Relaxed structures from a DFT study of randomly placed Rh vacancies in RhAl (Pm-3m); 2.8 per 100 lattice sites, or 6% of the Rh sites

They can include metastable forms, forms that only their symmetry keeps from distorting, and reference structures, such as a clean host or a free molecule. Many lattices were held, and may come from another functional. Learned potentials proposed many of the starting structures, and made any amorphous part.

A periodic cell (106 Al and 100 Rh atoms), relaxed in PBEsol with the lattice free:
206
Lattice="-0.0037 -11.8541 5.9238 2.9661 -5.9302 -11.8557 14.8322 2.9685 2.9625" pbc="T T T"
Rh 2.972 -5.944 -11.845
Al 4.398 -7.478 -10.304
Al 10.321 -4.489 -10.317
Rh 2.982 -11.886 -8.867
Rh 5.987 -8.9 -8.898
Rh 5.877 -5.955 -8.88
Rh 2.933 -5.904 -8.886
Rh 11.902 -5.922 -8.897
Al 4.381 -10.265 -7.475
Al 10.318 -7.344 -7.465
Al 7.461 -4.505 -7.474
Al 10.309 -4.499 -7.464
Al 7.387 -10.362 -7.385
Al 4.447 -7.518 -7.416
Al 7.416 -7.405 -7.419
Al 13.356 -7.394 -7.407
Al 4.453 -4.44 -7.416
Al 13.348 -4.448 -7.413
Al 4.518 -13.273 -7.342
Al 16.38 -4.504 -7.346
Rh 3.024 -5.959 -5.952
Rh 14.831 -2.974 -5.97
Rh 5.943 -14.867 -5.923
Rh 2.98 -14.808 -5.929
Rh 11.886 -11.854 -5.928
Rh 2.96 -11.825 -5.939
Rh 8.905 -11.835 -5.93
Rh 2.943 -8.901 -5.889
Rh 8.903 -8.899 -5.939
Rh 11.878 -8.882 -5.935
Rh 14.852 -8.876 -5.929
Rh 5.964 -5.907 -5.95
Rh 8.88 -5.939 -5.899
Rh 11.827 -5.918 -5.938
Rh 14.795 -5.916 -5.917
Rh 2.97 -2.974 -5.935
Rh 8.881 -2.967 -5.94
Rh 11.858 -2.97 -5.928
Rh 5.935 -2.932 -5.929
Al 4.503 -13.284 -4.509
Al 7.36 -13.284 -4.507
Al 10.368 -13.337 -4.455
Al 4.469 -10.363 -4.488
Al 7.388 -10.368 -4.483
Al 10.384 -10.362 -4.451
Al 13.353 -10.366 -4.452
Al 4.511 -7.473 -4.524
Al 7.356 -7.469 -4.513
Al 10.371 -7.401 -4.452
Al 13.334 -7.402 -4.455
Al 16.361 -7.344 -4.5
Al 1.444 -4.519 -4.527
Al 4.455 -4.462 -4.469
Al 7.402 -4.452 -4.453
Al 10.357 -4.445 -4.451
Al 10.374 -1.491 -4.452
Al 7.445 -16.366 -4.384
Al 4.447 -16.316 -4.441
Al 13.344 -13.355 -4.449
Al 16.325 -10.368 -4.441
Al 13.399 -4.387 -4.397
Al 16.319 -4.448 -4.447
Al 13.414 -1.553 -4.399
Al 16.271 -1.549 -4.395
Rh 2.971 -14.787 -2.976
Rh 5.938 -14.819 -2.978
Rh 8.88 -14.775 -2.973
Rh 11.847 -14.829 -2.968
Rh 14.838 -14.832 -2.996
Rh 11.862 -11.859 -2.97
Rh 14.833 -11.867 -2.968
Rh 2.973 -11.84 -2.977
Rh 5.927 -11.836 -2.996
Rh 8.888 -11.824 -2.973
Rh 2.963 -8.877 -2.952
Rh 5.927 -8.916 -2.965
Rh 8.881 -8.876 -2.976
Rh 11.849 -8.888 -2.964
Rh 14.812 -8.913 -2.972
Rh 5.925 -5.977 -2.98
Rh 14.812 -5.964 -2.975
Rh 2.964 -5.938 -2.998
Rh 11.858 -5.915 -2.969
Rh 2.969 -2.969 -2.992
Rh 5.915 -3.01 -2.968
Rh 8.849 -2.951 -2.97
Rh 11.821 -2.967 -2.969
Rh 8.882 -5.929 -2.938
Al 13.408 -4.384 -1.556
Al 16.258 -4.381 -1.564
Al 13.418 -1.545 -1.558
Al 13.347 -13.353 -1.488
Al 4.453 -13.333 -1.492
Al 7.401 -13.324 -1.492
Al 10.368 -13.338 -1.482
Al 16.321 -13.337 -1.485
Al 1.496 -10.359 -1.488
Al 4.441 -10.364 -1.478
Al 7.409 -10.367 -1.476
Al 10.367 -10.375 -1.482
Al 13.349 -10.38 -1.485
Al 16.322 -10.363 -1.493
Al 1.492 -7.402 -1.479
Al 4.443 -7.416 -1.486
Al 7.402 -7.42 -1.479
Al 10.371 -7.402 -1.483
Al 13.344 -7.403 -1.492
Al 16.305 -7.403 -1.486
Al 4.44 -4.452 -1.495
Al 1.499 -4.446 -1.497
Al 7.399 -4.446 -1.482
Al 10.36 -4.435 -1.486
Al 1.491 -1.497 -1.488
Al 10.374 -1.481 -1.484
Al 4.483 -1.446 -1.537
Al 7.352 -1.429 -1.544
Rh 2.974 -11.852 0.008
Rh 8.882 -11.854 0.011
Rh 11.868 -11.863 -0.003
Rh 14.834 -11.861 -0.005
Rh 5.924 -11.836 -0.017
Rh 2.973 -8.894 0.027
Rh 5.925 -8.892 0.035
Rh 8.888 -8.895 0.01
Rh 11.863 -8.89 -0.005
Rh 14.833 -8.884 -0.005
Rh 2.967 -5.926 -0.013
Rh 5.928 -5.926 0
Rh 8.89 -5.923 0.016
Rh 11.866 -5.914 -0.011
Rh 14.831 -5.909 -0.015
Rh 2.975 -2.967 -0.016
Rh 11.877 -2.96 -0.015
Rh 14.837 -2.966 0.026
Rh 5.931 -2.944 -0.002
Rh 8.884 -2.946 -0.001
Rh 2.977 -0.041 0.013
Rh 5.927 -0.001 0.006
Rh 8.874 0.001 0
Rh 11.873 -0.01 -0.013
Rh 14.839 -0.02 -0.05
Al 1.483 -13.342 1.469
Al 4.497 -13.287 1.53
Al 7.345 -13.282 1.531
Al 1.486 -10.366 1.492
Al 10.385 -10.381 1.482
Al 13.355 -10.373 1.474
Al 16.33 -10.364 1.472
Al 1.494 -7.402 1.5
Al 4.436 -7.394 1.504
Al 7.403 -7.407 1.498
Al 10.379 -7.405 1.479
Al 13.352 -7.391 1.47
Al 1.443 -4.381 1.529
Al 4.456 -4.435 1.47
Al 7.409 -4.433 1.485
Al 10.383 -4.424 1.478
Al 13.355 -4.429 1.484
Al 10.392 -1.474 1.475
Al 13.364 -1.479 1.478
Al 4.496 -1.436 1.549
Al 7.365 -1.429 1.541
Al 10.388 1.472 1.475
Al 13.358 1.469 1.47
Al 4.501 -10.424 1.562
Al 7.345 -10.426 1.555
Rh 14.847 -11.819 2.935
Rh 14.852 0.006 2.928
Rh 2.923 -11.855 2.962
Rh 8.929 -11.851 2.961
Rh 11.901 -11.868 2.953
Rh 2.97 -8.879 2.99
Rh 5.917 -8.854 2.989
Rh 8.888 -8.897 2.965
Rh 11.867 -8.886 2.954
Rh 14.836 -8.851 2.953
Rh 2.955 -5.887 2.967
Rh 5.921 -5.921 2.977
Rh 8.902 -5.922 2.969
Rh 11.867 -5.918 2.962
Rh 14.837 -5.907 2.963
Rh 5.959 -2.982 2.971
Rh 8.907 -2.944 2.966
Rh 11.881 -2.95 2.97
Rh 14.841 -2.944 3.003
Rh 11.912 -0.001 2.973
Al 4.484 -10.426 4.404
Al 7.352 -10.416 4.395
Al 10.379 -10.383 4.442
Al 13.354 -10.377 4.428
Al 10.374 -7.414 4.446
Al 13.353 -7.4 4.447
Al 7.426 -4.438 4.443
Al 10.393 -4.428 4.446
Al 1.488 -10.388 4.462
Al 7.403 -7.409 4.459
Al 4.39 -7.348 4.507
Al 13.363 -4.434 4.457
Al 13.425 -1.411 4.518
Rh 5.911 -8.897 5.936
Rh 8.879 -8.903 5.925
Rh 11.855 -8.895 5.907
Rh 14.805 -8.905 5.924
Rh 11.874 -5.924 5.928
Rh 14.844 -5.945 5.937
Al 13.356 -7.414 7.411

A periodic cell (106 Al and 100 Rh atoms), relaxed in PBEsol with the lattice free:
206
Lattice="-2.9603 11.8739 5.9355 2.9593 -5.9407 11.8782 14.7981 2.9682 -0.0014" pbc="T T T"
Al 10.407 1.433 1.53
Al 1.481 1.481 1.482
Al 4.421 1.478 1.495
Al 7.385 1.485 1.48
Al 7.34 4.501 1.543
Al 10.367 4.452 1.486
Al 13.331 4.45 1.485
Rh 2.939 -0.018 2.956
Rh 5.887 -0.037 2.962
Rh 0.016 2.928 2.968
Rh 5.918 2.924 2.992
Rh 14.785 2.903 2.958
Rh 2.96 2.98 2.991
Rh 8.873 2.964 2.966
Rh 11.837 2.99 2.961
Rh 2.961 5.926 2.969
Rh 8.914 5.934 2.973
Rh 11.883 5.981 2.965
Al 4.44 -1.5 4.447
Al 10.411 1.422 4.39
Al 13.252 1.405 4.387
Al 1.476 1.464 4.443
Al 13.323 4.438 4.435
Al 1.422 4.5 4.407
Al 4.497 4.498 4.407
Al 7.347 4.505 4.393
Al 10.373 4.452 4.438
Al 1.421 7.365 4.403
Al 4.503 7.372 4.399
Al 7.349 7.378 4.399
Al 13.377 7.49 4.392
Al 7.386 10.401 4.441
Al 1.482 -1.499 4.456
Al 4.425 1.472 4.451
Al 7.396 1.471 4.454
Al -1.488 7.425 4.457
Al 10.36 7.434 4.451
Al 10.414 10.449 4.507
Rh 2.964 -0.016 5.929
Rh 5.916 -0.014 5.943
Rh 8.888 -0.011 5.919
Rh 11.838 2.937 5.925
Rh -0.002 2.972 5.921
Rh 2.958 2.972 5.936
Rh 5.918 2.971 5.935
Rh 8.881 2.967 5.919
Rh 14.789 2.951 5.931
Rh 2.962 5.933 5.915
Rh 8.873 5.941 5.921
Rh 11.845 5.91 5.928
Rh 0.029 8.893 5.926
Rh 2.99 8.891 5.911
Rh 5.94 8.906 5.919
Rh 8.889 8.932 5.936
Rh 11.847 8.876 5.927
Rh -0.014 11.868 5.928
Rh 2.944 11.886 5.922
Rh 5.889 11.885 5.931
Rh 8.841 11.88 5.886
Rh 11.829 -0.019 5.981
Rh 14.792 -0.009 5.965
Rh -0.009 5.944 5.976
Rh 5.927 5.935 5.973
Al 1.473 -1.494 7.423
Al 7.405 -1.511 7.44
Al 1.482 1.477 7.405
Al 4.443 1.483 7.416
Al 7.402 1.49 7.406
Al 10.347 1.473 7.42
Al 13.303 1.468 7.432
Al 10.358 4.446 7.402
Al 13.316 4.444 7.405
Al 1.478 4.457 7.412
Al 4.437 4.457 7.418
Al 7.404 4.453 7.416
Al 1.489 7.416 7.409
Al 4.451 7.423 7.407
Al 7.41 7.432 7.412
Al 10.36 7.425 7.405
Al 13.312 7.426 7.416
Al -1.548 10.319 7.351
Al 1.479 10.378 7.397
Al 4.438 10.384 7.395
Al 13.256 10.444 7.357
Al 10.36 10.496 7.409
Al 10.36 13.239 7.415
Al 4.499 -1.543 7.479
Al 10.3 -1.535 7.475
Al 7.46 10.454 7.462
Rh 2.933 -2.972 8.914
Rh 2.975 -0.013 8.873
Rh 5.934 0.006 8.906
Rh 8.851 0 8.876
Rh 11.811 -0.013 8.945
Rh 14.77 -0.004 8.929
Rh 0.001 2.963 8.89
Rh 2.962 2.967 8.91
Rh 5.92 2.986 8.908
Rh 8.876 2.975 8.908
Rh 11.832 2.964 8.907
Rh 14.794 2.962 8.906
Rh 0 5.94 8.93
Rh 2.964 5.932 8.905
Rh 5.923 5.945 8.936
Rh 8.882 5.916 8.904
Rh 11.838 5.936 8.903
Rh 0.022 8.898 8.895
Rh 2.973 8.887 8.879
Rh 5.933 8.922 8.878
Rh 8.883 8.88 8.897
Rh 11.828 8.922 8.895
Rh 5.883 11.875 8.891
Rh 11.877 11.85 8.945
Al 4.5 -1.535 10.346
Al 10.293 -1.543 10.348
Al 7.451 10.442 10.328
Al 10.294 10.443 10.332
Al 4.492 -4.396 10.364
Al 1.483 -1.483 10.396
Al 7.394 -1.514 10.371
Al 13.319 -1.493 10.422
Al 16.285 -1.487 10.412
Al 1.487 1.476 10.386
Al 4.45 1.475 10.392
Al 7.395 1.482 10.4
Al 10.346 1.471 10.396
Al 13.304 1.473 10.412
Al 13.319 4.445 10.395
Al 1.478 4.454 10.397
Al 4.443 4.454 10.411
Al 7.397 4.452 10.41
Al 10.352 4.45 10.399
Al 1.485 7.423 10.392
Al 4.449 7.426 10.383
Al 7.399 7.435 10.391
Al 10.352 7.432 10.386
Al 13.318 7.432 10.387
Al 4.439 10.387 10.373
Al 13.326 10.385 10.4
Rh 2.968 0.003 11.831
Rh 8.878 -0.015 11.834
Rh 14.803 5.931 11.849
Rh 2.965 -5.906 11.876
Rh 5.934 -2.958 11.902
Rh 8.858 -2.967 11.903
Rh 11.821 -2.967 11.886
Rh 14.809 -2.994 11.892
Rh 2.974 -2.93 11.88
Rh 5.918 -0.013 11.889
Rh 11.821 -0.008 11.901
Rh 14.808 0.002 11.891
Rh 2.96 2.962 11.886
Rh 5.919 2.954 11.889
Rh 8.877 2.96 11.889
Rh 11.827 2.963 11.883
Rh 14.806 2.963 11.885
Rh 0.008 5.946 11.896
Rh 2.961 5.947 11.885
Rh 5.921 5.949 11.9
Rh 8.871 5.948 11.884
Rh 11.836 5.941 11.865
Rh 0.016 8.9 11.89
Rh 2.974 8.905 11.866
Rh 5.909 8.913 11.859
Rh 8.866 8.914 11.879
Rh 11.83 8.912 11.872
Al 4.395 -1.445 13.405
Al 7.457 -1.442 13.422
Al 1.536 1.425 13.415
Al 4.382 1.424 13.408
Al 7.453 1.42 13.407
Al 10.294 1.418 13.426
Al 13.316 1.486 13.372
Al 16.35 1.552 13.423
Al 4.44 4.44 13.372
Al 13.311 4.449 13.361
Al 1.49 4.459 13.369
Al 7.385 4.455 13.373
Al 10.349 4.464 13.37
Al 10.361 7.433 13.363
Al 13.331 7.426 13.36
Al 1.541 7.474 13.427
Al 4.442 7.458 13.394
Al 7.339 7.49 13.417
Al 10.357 10.385 13.374
Al 13.317 10.383 13.373
Rh 5.912 2.923 14.84
Rh 8.862 3.009 14.839
Rh 11.8 2.964 14.849
Rh 11.845 5.941 14.822
Rh 14.809 5.934 14.804
Rh 8.858 5.986 14.843
Rh 2.948 2.983 14.853
Rh 14.762 2.993 14.85
Rh 0.028 5.94 14.861
Rh 5.903 5.933 14.85
Rh 2.98 5.959 14.855
Rh 8.903 8.92 14.851
Rh 11.874 8.898 14.861
Al 4.443 4.436 16.328
Al 7.392 4.455 16.323
Al 10.351 7.431 16.332
Al 4.429 7.456 16.316
Al 7.34 7.483 16.289
Al 1.432 4.399 16.38
Al 13.391 7.361 16.389

A periodic cell (106 Al and 100 Rh atoms), relaxed in PBEsol with the lattice free:
206
Lattice="-0.0034 -5.9318 11.8814 -8.8852 8.8935 5.9411 -11.8486 -8.8975 -2.9668" pbc="T T T"
Al -13.323 -7.412 -1.493
Al -10.318 -7.353 -1.546
Rh -11.85 -8.894 0.006
Rh -14.8 -5.932 0.014
Rh -11.84 -5.932 -0.003
Rh -8.896 -5.931 0.044
Rh -8.889 -2.981 0.02
Rh -5.938 -2.973 -0.009
Al -13.315 -7.409 1.496
Al -10.381 -7.417 1.51
Al -16.277 -4.451 1.503
Al -10.373 -4.46 1.506
Al -7.416 -4.455 1.512
Al -13.324 -4.448 1.497
Al -4.456 -4.447 1.485
Al -13.33 -1.482 1.487
Al -10.365 -1.497 1.486
Al -7.407 -1.501 1.498
Al -4.443 -1.491 1.477
Al -1.472 -1.474 1.472
Al -4.436 1.475 1.485
Rh -11.85 -2.965 2.94
Rh -2.962 -2.965 2.934
Rh -11.865 -8.91 3
Rh -8.895 -8.899 2.958
Rh -14.798 -5.907 2.995
Rh -11.852 -5.935 2.999
Rh -8.898 -5.939 3.027
Rh -5.928 -5.929 2.991
Rh -17.772 -2.98 2.961
Rh -8.897 -2.97 3
Rh -5.917 -2.97 2.985
Rh -14.805 -2.948 2.988
Rh -17.777 -0.037 2.999
Rh -14.831 0.008 2.969
Rh -11.851 -0.011 2.984
Rh -8.89 -0.013 2.983
Rh -5.911 -0.025 2.981
Rh -2.953 -0.009 2.951
Rh -5.912 2.934 2.97
Rh -8.864 2.96 2.972
Al -13.424 -10.417 4.444
Al -16.351 1.534 4.399
Al -13.344 4.444 4.443
Al -10.334 -10.354 4.483
Al -13.377 -7.472 4.516
Al -10.333 -7.465 4.512
Al -7.463 -7.463 4.522
Al -16.287 -4.44 4.456
Al -13.269 -4.386 4.528
Al -10.44 -4.398 4.534
Al -7.409 -4.444 4.478
Al -4.39 -4.4 4.518
Al -19.261 -1.482 4.462
Al -16.295 -1.477 4.459
Al -13.289 -1.525 4.513
Al -10.437 -1.54 4.522
Al -7.397 -1.486 4.473
Al -4.37 -1.545 4.524
Al -1.525 -1.537 4.52
Al -13.343 1.487 4.452
Al -10.366 1.481 4.463
Al -7.388 1.46 4.467
Al -4.427 1.479 4.461
Al -7.388 4.441 4.456
Al -10.357 4.455 4.451
Rh -11.838 -11.866 5.943
Rh -11.847 -8.956 5.942
Rh -11.855 -6.005 5.948
Rh -14.798 -5.887 5.945
Rh -5.931 -5.937 5.946
Rh -17.805 -2.963 5.934
Rh -14.849 -2.934 5.947
Rh -17.781 0.013 5.939
Rh -14.815 0.013 5.941
Rh -11.857 0.048 5.944
Rh -8.89 0.004 5.946
Rh -2.95 0.038 5.909
Rh -5.914 2.948 5.94
Rh -14.831 2.968 5.937
Rh -11.854 2.999 5.945
Rh -8.882 2.966 5.941
Rh -11.85 5.942 5.904
Rh -8.874 5.939 5.926
Rh -8.901 -5.89 5.959
Rh -5.921 -2.964 5.95
Rh -8.884 -2.933 5.953
Rh -5.889 -0.014 5.957
Al -13.38 -10.351 7.389
Al -16.229 -7.462 7.37
Al -13.378 -7.468 7.386
Al -10.329 -7.468 7.379
Al -7.475 -7.466 7.369
Al -4.456 -7.428 7.42
Al -16.288 -4.444 7.425
Al -13.276 -4.394 7.375
Al -10.443 -4.393 7.367
Al -7.405 -4.435 7.426
Al -4.384 -4.394 7.368
Al -1.528 -4.39 7.378
Al -19.259 -1.484 7.437
Al -16.299 -1.479 7.428
Al -13.291 -1.533 7.378
Al -10.442 -1.536 7.372
Al -7.4 -1.479 7.429
Al -4.318 -1.484 7.43
Al -16.299 1.484 7.443
Al -13.346 1.491 7.435
Al -10.38 1.491 7.435
Al -7.403 1.474 7.428
Al -7.403 4.447 7.423
Al -10.367 4.458 7.422
Al -10.281 -10.418 7.453
Al -4.371 1.427 7.486
Rh -11.882 -11.861 8.902
Rh -11.839 -8.91 8.877
Rh -8.894 -8.861 8.942
Rh -5.962 -8.909 8.897
Rh -2.994 -5.953 8.894
Rh -17.765 -5.943 8.867
Rh -14.814 -5.94 8.904
Rh -11.857 -5.936 8.894
Rh -8.902 -5.907 8.897
Rh -5.942 -5.933 8.893
Rh -20.695 -2.973 8.927
Rh -17.742 -2.971 8.904
Rh -14.803 -2.97 8.915
Rh -8.893 -2.956 8.905
Rh -5.894 -2.953 8.9
Rh -14.826 -0.006 8.923
Rh -11.87 -0.008 8.905
Rh -8.923 -0.005 8.904
Rh -5.944 -0.002 8.908
Rh -11.851 2.976 8.926
Rh -8.891 2.973 8.916
Rh -5.909 2.958 8.881
Rh -8.905 5.93 8.917
Rh -14.814 -8.892 8.952
Rh -11.851 -2.967 8.954
Rh -2.957 -3.005 8.955
Al -10.324 -10.437 10.332
Al -7.479 -10.442 10.337
Al -4.383 -1.42 10.34
Al -13.329 -10.378 10.39
Al -16.335 -7.359 10.449
Al -13.322 -7.416 10.389
Al -10.378 -7.415 10.384
Al -7.416 -7.411 10.388
Al -4.462 -7.421 10.373
Al -19.211 -4.505 10.434
Al -16.33 -4.511 10.431
Al -13.34 -4.455 10.397
Al -10.372 -4.458 10.387
Al -4.453 -4.456 10.386
Al -7.404 -4.443 10.373
Al -1.475 -4.449 10.39
Al -13.346 -1.5 10.41
Al -10.369 -1.486 10.401
Al -7.399 -1.478 10.387
Al -16.331 -1.44 10.437
Al -13.335 1.466 10.403
Al -10.368 1.475 10.398
Al -7.404 1.482 10.386
Al -7.4 4.45 10.399
Al -10.42 4.507 10.467
Rh -11.844 -8.909 11.848
Rh -17.78 -2.969 11.83
Rh -14.817 -8.89 11.91
Rh -14.782 -5.93 11.884
Rh -11.821 -5.937 11.886
Rh -8.875 -5.938 11.883
Rh -5.925 -5.936 11.878
Rh -2.964 -5.931 11.864
Rh -14.861 -2.973 11.894
Rh -11.857 -2.987 11.915
Rh -8.885 -2.973 11.881
Rh -5.929 -2.962 11.869
Rh -2.995 -2.962 11.9
Rh -14.796 -0.012 11.891
Rh -11.824 -0.038 11.882
Rh -8.862 0.003 11.888
Rh -5.905 0.013 11.878
Rh -11.85 2.921 11.882
Rh -8.887 2.968 11.883
Al -16.341 -7.356 13.318
Al -13.343 -4.454 13.375
Al -10.364 -4.462 13.376
Al -7.396 -4.463 13.37
Al -19.167 -4.436 13.372
Al -16.402 -4.447 13.377
Al -16.403 -1.5 13.379
Al -13.343 -1.502 13.365
Al -10.354 -1.489 13.368
Al -7.389 -1.482 13.358
Al -4.442 -1.482 13.37
Al -10.361 1.481 13.366
Al -7.343 1.544 13.412
Rh -20.716 -5.927 14.841
Rh -14.8 -2.969 14.847
Rh -11.855 -0.017 14.837
Rh -8.871 0.006 14.849
Rh -8.915 2.972 14.839
Rh -11.821 -2.974 14.864
Rh -5.92 -0.033 14.852
Al -10.364 1.492 16.319
Al -7.347 1.553 16.266
